Relaxed structures from a DFT study of interstitial F in amorphous In-Ga-Zn oxide (In:Ga:Zn = 10:1:1)

They can include metastable forms and reference structures, such as a clean host or a free molecule. Learned potentials proposed many of the starting structures, and made any amorphous part.

A periodic cell (FGa6In60O105Zn6, charge -1), relaxed in r2SCAN:
178
Lattice="13.3122 0 0 0 13.3122 0 0 0 13.3122" pbc="T T T"
In 12.105 8.842 0.323
In 2.214 2.842 0.426
Zn 7.167 6.035 0.532
O 2.866 0.78 0.658
In 9.999 3.646 0.794
O 9.117 5.575 0.834
O 10.046 8.162 0.763
In 7.545 12.723 0.779
O 6.455 4.149 0.954
In 8.095 8.909 1.049
O 5.862 9.243 1.021
O 1.191 11.696 0.964
O 10.994 1.716 1.093
O 3.672 4.21 1.072
In 2.675 6.134 1.13
O 6.186 1.01 1.158
Zn 12.946 1.916 1.234
O 3.399 8.067 1.193
Zn 5.183 11.037 1.255
Ga 7.314 2.538 1.396
In 2.072 9.764 1.377
In 12.338 12.122 1.367
O 8.157 10.87 1.479
O 11.828 4.627 1.554
O 12.541 7.321 1.713
In 10.702 6.498 1.971
O 12.013 10.214 1.974
O 0.151 0.346 2.243
O 3.528 11.125 2.182
O 1.252 2.844 2.314
O 7.19 7.292 2.27
O 8.866 2.932 2.501
In 5.106 7.963 2.524
In 2.232 12.918 2.548
O 8.131 0.04 2.767
In 5.34 4.395 2.786
O 1.523 5.84 2.865
In 9.982 1.149 2.966
O 4.247 6.176 3.081
O 11.027 12.635 3.139
O 6.384 2.59 3.186
In 13.134 4.119 3.248
O 5.962 11.762 3.155
In 0.264 7.508 3.442
O 1.643 9.058 3.353
In 5.939 0.569 3.544
In 8.064 11.325 3.513
O 3.834 0.613 3.624
O 9.742 6.342 3.769
Ga 7.939 6.592 3.784
O 9.258 9.59 3.78
O 11.814 2.415 3.929
In 11.272 10.391 3.962
In 2.533 2.373 4.159
O 3.942 3.866 4.23
O 6.968 5.063 4.217
Ga 2.811 5.357 4.195
In 4.33 10.914 4.2
In 12.711 0.363 4.285
O 4.917 8.934 4.346
O 12.535 5.826 4.441
O 2.381 11.579 4.534
O 1.406 0.714 4.568
In 7.854 3.009 4.672
O 12.546 8.788 4.737
O 1.322 4.025 4.828
O 12.826 11.611 4.92
O 9.336 1.376 4.982
In 1.031 10.073 5.167
O 7.582 7.456 5.378
In 10.707 5.642 5.497
O 6.599 1.109 5.551
O 7.863 11.413 5.575
O 2.596 6.34 5.737
O 9.417 4.018 5.816
In 8.882 9.068 5.826
In 2.845 13.134 5.864
In 11.031 2.429 5.982
In 4.129 7.993 6.034
O 10.658 10.191 6.108
O 3.288 1.809 6.248
In 0.567 5.433 6.227
O 4.676 11.713 6.186
O 12.197 0.707 6.309
In 8.562 0.034 6.432
In 6.783 5.729 6.36
O 2.57 9.29 6.513
O 6.876 3.588 6.609
O 11.956 4.321 6.71
O 10.232 7.261 6.759
In 5.263 2.268 6.853
In 11.92 8.672 6.866
O 5.008 6.412 6.987
In 12.204 11.921 6.987
O 0.118 7.255 7.118
O 0.162 10.146 7.214
In 6.503 10.831 7.205
O 9.71 1.762 7.642
Zn 2.262 2.811 7.628
Zn 3.413 5.42 7.618
O 5.085 9.245 7.634
O 10.213 12.443 7.569
O 8.13 9.549 7.726
O 2.236 12.41 7.737
In 8.627 3.494 7.914
O 1.191 4.38 7.909
In 3.575 10.813 7.867
O 4.075 3.681 8.034
O 7.425 12.574 8.005
O 7.959 5.556 8.12
In 1.414 8.472 8.204
In 9.624 10.739 8.644
In 9.724 6.518 8.674
O 5.369 1.438 8.789
In 12.474 4.274 8.805
O 2.794 6.806 8.831
O 11.235 9.411 8.803
O 12.657 12.656 9.017
In 11.005 0.831 9.07
O 10.281 4.433 9.143
F 11.835 6.496 9.139
O 5.148 11.674 9.212
Ga 6.201 13.211 9.204
O 2.243 1.838 9.319
O 12.549 2.29 9.409
O 2.873 9.601 9.421
In 4.486 8.05 9.49
In 1.378 13.167 9.457
O 6.385 7.211 9.736
O 7.795 3.231 9.864
In 4.165 2.717 10.031
In 6.867 5.219 10.025
O 0.591 8.055 10.199
O 9.546 7.715 10.342
O 10.296 12.416 10.27
O 8.313 10.571 10.364
In 11.788 8.275 10.477
O 0.274 4.724 10.617
O 4.974 4.664 10.598
In 7.568 8.66 10.645
In 1.765 6.251 10.745
O 7.186 0.091 10.766
O 9.97 1.855 10.765
Ga 9.632 3.749 10.806
In 0.857 2.615 10.867
O 1.046 11.346 10.936
In 12.237 11.703 11.003
Ga 8.606 12.236 11.04
O 5.569 9.331 11.078
O 0.776 0.595 11.341
O 3.258 7.627 11.35
In 4.752 11.237 11.265
Zn 7.423 1.99 11.371
O 8.491 5.2 11.363
In 1.819 9.402 11.388
O 3.641 13.017 11.405
O 2.861 3.176 11.738
O 11.68 9.869 11.812
O 5.495 2.305 11.864
O 10.85 4.11 12.214
O 11.734 6.927 12.204
In 9.618 6.704 12.319
In 10.417 0.935 12.544
In 1.877 12.602 12.529
In 4.906 4.316 12.645
O 7.757 7.805 12.596
O 3.378 10.28 12.599
In 12.733 5.021 12.726
In 4.693 8.304 12.747
O 9.045 12.693 12.747
O 1.426 5.743 12.843
O 11.949 12.825 12.779
In 4.75 0.683 12.935
O 0.222 2.957 12.988
O 5.773 12.06 13.03
O 8.438 2.276 13.14
O 0.852 8.971 13.208
O 5.297 6.341 13.277

A periodic cell (FGa6In60O105Zn6, charge -1), relaxed in HSE06:
178
Lattice="13.3122 0 0 0 13.3122 0 0 0 13.3122" pbc="T T T"
In 12.104 8.858 0.331
In 2.213 2.861 0.407
O 2.865 0.812 0.625
Zn 7.192 6.015 0.564
In 10.004 3.632 0.798
O 9.133 5.571 0.81
O 10.043 8.173 0.787
In 7.564 12.757 0.778
O 1.232 11.702 0.914
O 6.429 4.138 0.999
O 3.618 4.286 1.008
O 5.837 9.185 1.02
O 11.024 1.71 1.091
In 2.561 6.144 1.077
In 8.09 8.903 1.053
O 6.181 1.006 1.192
O 3.395 8.008 1.182
Zn 12.972 1.915 1.278
In 2.11 9.754 1.338
Zn 5.29 11.012 1.311
Ga 7.316 2.533 1.417
In 12.4 12.149 1.396
O 7.975 10.853 1.503
O 11.819 4.631 1.557
O 12.524 7.346 1.721
In 10.702 6.493 1.955
O 12.004 10.25 1.956
O 3.567 11.096 2.161
O 0.262 0.327 2.316
O 1.218 2.871 2.298
O 7.203 7.287 2.285
In 2.304 12.88 2.447
O 8.878 2.92 2.495
In 5.094 7.944 2.528
O 8.179 0.03 2.739
In 5.359 4.403 2.829
O 1.531 5.896 2.859
In 10.002 1.157 2.978
O 11.091 12.681 3.123
O 6.397 2.593 3.21
O 4.306 6.175 3.152
O 5.925 11.826 3.223
In 13.104 4.129 3.26
O 1.616 9.106 3.319
In 0.26 7.536 3.432
In 8.035 11.367 3.52
In 5.866 0.609 3.568
O 3.746 0.656 3.569
O 9.754 6.321 3.754
Ga 7.955 6.576 3.791
O 9.268 9.667 3.781
O 11.81 2.409 3.935
In 11.288 10.398 3.948
In 2.473 2.371 4.166
O 3.886 3.843 4.15
Ga 2.812 5.369 4.173
In 4.288 10.922 4.213
In 12.735 0.356 4.322
O 6.99 5.053 4.253
O 4.88 8.951 4.329
O 12.532 5.841 4.439
O 2.353 11.661 4.491
In 7.844 2.983 4.712
O 12.558 8.805 4.726
O 1.312 4.07 4.791
O 1.306 0.88 4.886
O 12.813 11.604 4.929
O 9.312 1.362 4.99
In 1.033 10.104 5.15
O 7.629 7.454 5.379
O 6.577 1.132 5.543
In 10.709 5.625 5.489
O 7.86 11.426 5.573
O 2.612 6.333 5.731
O 9.42 4.003 5.824
In 8.884 9.098 5.805
In 2.807 13.158 5.899
In 11.01 2.414 5.98
In 4.124 8.005 6.026
O 10.67 10.173 6.103
In 0.575 5.439 6.216
O 4.64 11.708 6.185
O 12.065 0.647 6.304
O 3.374 1.803 6.253
In 6.813 5.739 6.377
In 8.572 0.023 6.457
O 2.572 9.312 6.487
O 6.889 3.591 6.643
O 11.954 4.298 6.686
O 10.261 7.231 6.76
In 11.929 8.655 6.848
In 5.294 2.263 6.905
O 5.03 6.429 6.942
In 12.148 11.886 6.984
O 0.135 7.259 7.101
O 0.154 10.139 7.194
In 6.492 10.841 7.175
Zn 2.292 2.802 7.614
Zn 3.444 5.432 7.595
O 5.081 9.261 7.631
O 10.164 12.395 7.613
O 9.694 1.745 7.658
O 8.119 9.567 7.689
O 2.248 12.399 7.757
In 8.639 3.489 7.932
O 1.18 4.356 7.868
In 3.586 10.818 7.89
O 7.341 12.598 7.963
O 4.081 3.691 8.055
O 7.977 5.552 8.133
In 1.418 8.482 8.178
In 9.752 6.497 8.67
In 9.623 10.677 8.655
O 5.379 1.451 8.841
In 12.488 4.23 8.767
O 2.797 6.81 8.815
O 11.241 9.384 8.79
O 12.633 12.632 9
In 10.999 0.816 9.079
O 10.302 4.415 9.136
F 11.849 6.482 9.141
Ga 6.18 13.2 9.231
O 2.237 1.826 9.306
O 5.122 11.676 9.266
O 12.556 2.262 9.388
O 2.862 9.579 9.404
In 1.324 13.185 9.411
In 4.476 8.051 9.497
O 6.375 7.213 9.732
O 7.833 3.238 9.89
In 4.159 2.73 10.042
In 6.896 5.234 10.044
O 0.589 8.062 10.18
O 9.539 7.717 10.309
O 10.326 12.419 10.309
O 8.326 10.567 10.357
In 11.789 8.265 10.471
O 5.032 4.63 10.616
O 0.274 4.705 10.577
In 7.56 8.66 10.637
In 1.731 6.262 10.703
O 7.216 0.082 10.759
O 10.005 1.841 10.789
Ga 9.647 3.737 10.803
In 0.863 2.61 10.851
O 1.039 11.337 10.934
In 12.244 11.694 11.023
Ga 8.629 12.229 11.044
O 5.565 9.317 11.082
O 0.761 0.588 11.299
O 8.53 5.218 11.346
O 3.246 7.597 11.339
In 4.759 11.217 11.313
Zn 7.413 1.987 11.381
In 1.811 9.393 11.38
O 3.659 12.988 11.456
O 2.843 3.171 11.709
O 11.695 9.851 11.804
O 5.486 2.3 11.904
O 10.853 4.07 12.223
O 11.709 6.917 12.19
In 9.611 6.734 12.308
In 1.864 12.625 12.481
In 10.445 0.912 12.555
O 7.804 7.862 12.577
O 3.382 10.211 12.588
In 4.927 4.328 12.656
In 12.706 4.992 12.678
In 4.686 8.269 12.736
O 1.35 5.772 12.79
O 9.058 12.68 12.758
O 11.974 12.809 12.807
In 4.757 0.675 12.957
O 0.235 2.944 12.976
O 5.782 12.066 13.058
O 8.428 2.269 13.158
O 5.391 6.338 13.201
O 0.851 8.976 13.207
